Relaxed structures from a DFT study of gaseous CFClI; name: chlorofluoroiodomethyl radical

They can include metastable forms and fragments. An ion may have rearranged or come apart. Learned potentials proposed many of the starting structures.

The neutral form of CFClI (1 C, 1 Cl, 1 F and 1 I atoms, doublet), relaxed in ωB97X-D3(BJ):
4
pbc="F F F"
C -0.171 -0.031 -0.257
F 0.68 -0.736 -0.995
Cl 0.12 1.649 -0.323
I -0.63 -0.882 1.576

The cation of CFClI (1 C, 1 Cl, 1 F and 1 I atoms, charge +1, singlet), relaxed in ωB97X-D3(BJ):
4
pbc="F F F"
C 0.073 0.001 -0.103
F 0.745 -0.707 -0.919
Cl 0.048 1.61 -0.384
I -0.866 -0.904 1.406

The anion of CFClI (1 C, 1 Cl, 1 F and 1 I atoms, charge -1, singlet), relaxed in ωB97X-D3(BJ):
4
pbc="F F F"
C -0.246 0.013 -0.615
F 0.699 -0.955 -0.748
Cl 0.79 1.519 -0.153
I -1.243 -0.577 1.516
